Relaxed surfaces of InAl4Sb5 (I-4)

Miller indices refer to the conventional cell with roughly a = 9.9 Å, c = 6.3 Å. A slab's termination, or an adsorbate's site, needn't be the most stable one. Unless it was free, the lattice is the bulk crystal's, which may come from another functional.

A (120) slab with H added as an adsorbate (16 Al, 1 H, 4 In and 20 Sb atoms, net moment 0.3 μB), relaxed in RPBE with the first 20 atoms held:
41
Lattice="6.3614 0 0 0 22.4703 0 0 0 21.2716" pbc="T T F"
Sb 4.653 0.049 5.593
Sb 4.923 18.109 5.713
Sb 4.79 4.518 5.782
Sb 4.743 8.959 5.813
Sb 4.887 13.317 5.751
In 3.517 15.727 6.534
Al 3.506 2.286 6.574
Al 3.537 20.262 6.554
Al 3.497 6.722 6.669
Al 3.516 11.19 6.678
In 6.175 -0.001 8.075
Al 6.168 4.504 8.129
Al 6.172 9.012 8.129
Al 6.179 17.988 8.127
Al 6.15 13.438 8.162
Sb 1.489 2.352 8.334
Sb 1.344 6.755 8.267
Sb 1.516 20.13 8.322
Sb 1.42 11.226 8.372
Sb 1.323 15.713 8.39
Sb 4.683 4.419 10.433
Sb 4.506 13.471 10.383
Sb 4.606 17.979 10.397
Sb 4.784 9.061 10.48
Sb 4.538 22.459 10.502
Al 2.992 2.261 10.64
Al 3.004 11.144 10.638
Al 2.959 15.756 10.613
Al 2.983 20.201 10.645
In 2.947 6.787 10.733
Al 0.326 0.026 12.104
Al 0.341 18.02 12.089
Al 0.348 4.479 12.196
In 0.343 13.466 12.252
Al 6.232 8.861 12.803
Sb 1.628 2.219 12.989
Sb 1.643 11.029 12.957
Sb 1.709 15.895 13.023
Sb 1.573 20.251 12.962
Sb 1.506 6.672 13.203
H 5.192 9.013 14.024

A (120) slab with H added as an adsorbate (16 Al, 1 H, 4 In and 20 Sb atoms, net moment 1 μB), relaxed in RPBE with the first 20 atoms held:
41
Lattice="6.3614 0 0 0 22.4703 0 0 0 21.2716" pbc="T T F"
Sb 4.653 0.049 5.593
Sb 4.923 18.109 5.713
Sb 4.79 4.518 5.782
Sb 4.743 8.959 5.813
Sb 4.887 13.317 5.751
In 3.517 15.727 6.534
Al 3.506 2.286 6.574
Al 3.537 20.262 6.554
Al 3.497 6.722 6.669
Al 3.516 11.19 6.678
In 6.175 -0.001 8.075
Al 6.168 4.504 8.129
Al 6.172 9.012 8.129
Al 6.179 17.988 8.127
Al 6.15 13.438 8.162
Sb 1.489 2.352 8.334
Sb 1.344 6.755 8.267
Sb 1.516 20.13 8.322
Sb 1.42 11.226 8.372
Sb 1.323 15.713 8.39
Sb 4.672 4.369 10.43
Sb 4.507 13.519 10.382
Sb 4.615 17.97 10.412
Sb 4.719 9.07 10.461
Sb 4.529 22.452 10.495
Al 2.984 2.222 10.639
Al 3.026 11.238 10.62
Al 2.932 15.754 10.598
Al 3.006 20.19 10.64
In 3.009 6.725 10.685
Al 0.322 0.035 12.084
Al 0.379 18.101 12.086
Al 0.334 4.396 12.178
Al 0.399 8.799 12.194
H 0.6 12.074 12.82
In 5.959 14.108 12.904
Sb 1.623 2.203 12.998
Sb 1.588 20.311 12.961
Sb 1.88 10.875 13.079
Sb 1.808 16.059 13.054
Sb 1.505 6.588 13.184

A (120) slab with H added as an adsorbate (16 Al, 1 H, 4 In and 20 Sb atoms, net moment 0.3 μB), relaxed in RPBE with the first 20 atoms held:
41
Lattice="6.3614 0 0 0 22.4703 0 0 0 21.2716" pbc="T T F"
Sb 4.653 0.049 5.593
Sb 4.923 18.109 5.713
Sb 4.79 4.518 5.782
Sb 4.743 8.959 5.813
Sb 4.887 13.317 5.751
In 3.517 15.727 6.534
Al 3.506 2.286 6.574
Al 3.537 20.262 6.554
Al 3.497 6.722 6.669
Al 3.516 11.19 6.678
In 6.175 -0.001 8.075
Al 6.168 4.504 8.129
Al 6.172 9.012 8.129
Al 6.179 17.988 8.127
Al 6.15 13.438 8.162
Sb 1.489 2.352 8.334
Sb 1.344 6.755 8.267
Sb 1.516 20.13 8.322
Sb 1.42 11.226 8.372
Sb 1.323 15.713 8.39
Sb 4.676 4.384 10.439
Sb 4.701 9.09 10.443
Sb 4.524 13.522 10.39
Sb 4.7 17.971 10.435
Sb 4.526 22.446 10.496
Al 2.971 2.228 10.648
Al 2.989 11.246 10.648
Al 2.947 15.822 10.629
Al 3.015 20.134 10.627
In 2.991 6.745 10.695
Al 0.326 0.017 12.094
Al 0.329 4.452 12.201
Al 0.361 8.97 12.21
In 0.36 13.545 12.263
Al 6.258 17.91 12.705
Sb 1.494 20.204 12.837
Sb 1.618 2.224 13.008
Sb 1.755 15.907 13.044
Sb 1.747 11.112 13.061
Sb 1.481 6.699 13.172
H 5.258 17.959 13.96

A (120) slab (16 Al, 4 In and 20 Sb atoms), relaxed in RPBE with the first 20 atoms held:
40
Lattice="6.3614 0 0 0 22.4703 0 0 0 21.2716" pbc="T T F"
Sb 4.653 0.049 5.593
Sb 4.923 18.109 5.713
Sb 4.79 4.518 5.782
Sb 4.743 8.959 5.813
Sb 4.887 13.317 5.751
In 3.517 15.727 6.534
Al 3.506 2.286 6.574
Al 3.537 20.262 6.554
Al 3.497 6.722 6.669
Al 3.516 11.19 6.678
In 6.175 -0.001 8.075
Al 6.168 4.504 8.129
Al 6.172 9.012 8.129
Al 6.179 17.988 8.127
Al 6.15 13.438 8.162
Sb 1.489 2.352 8.334
Sb 1.344 6.755 8.267
Sb 1.516 20.13 8.322
Sb 1.42 11.226 8.372
Sb 1.323 15.713 8.39
Sb 4.666 4.385 10.437
Sb 4.504 13.499 10.383
Sb 4.602 17.987 10.4
Sb 4.691 9.081 10.453
Sb 4.527 22.454 10.504
Al 2.986 2.232 10.643
Al 2.992 11.227 10.648
Al 2.971 15.776 10.608
Al 2.992 20.2 10.644
In 2.988 6.736 10.701
Al 0.316 0.019 12.104
Al 0.337 18.022 12.094
Al 0.323 4.454 12.197
Al 0.345 8.948 12.228
In 0.335 13.489 12.243
Sb 1.607 2.223 12.99
Sb 1.71 15.898 13.02
Sb 1.563 20.253 12.959
Sb 1.734 11.104 13.068
Sb 1.464 6.69 13.187
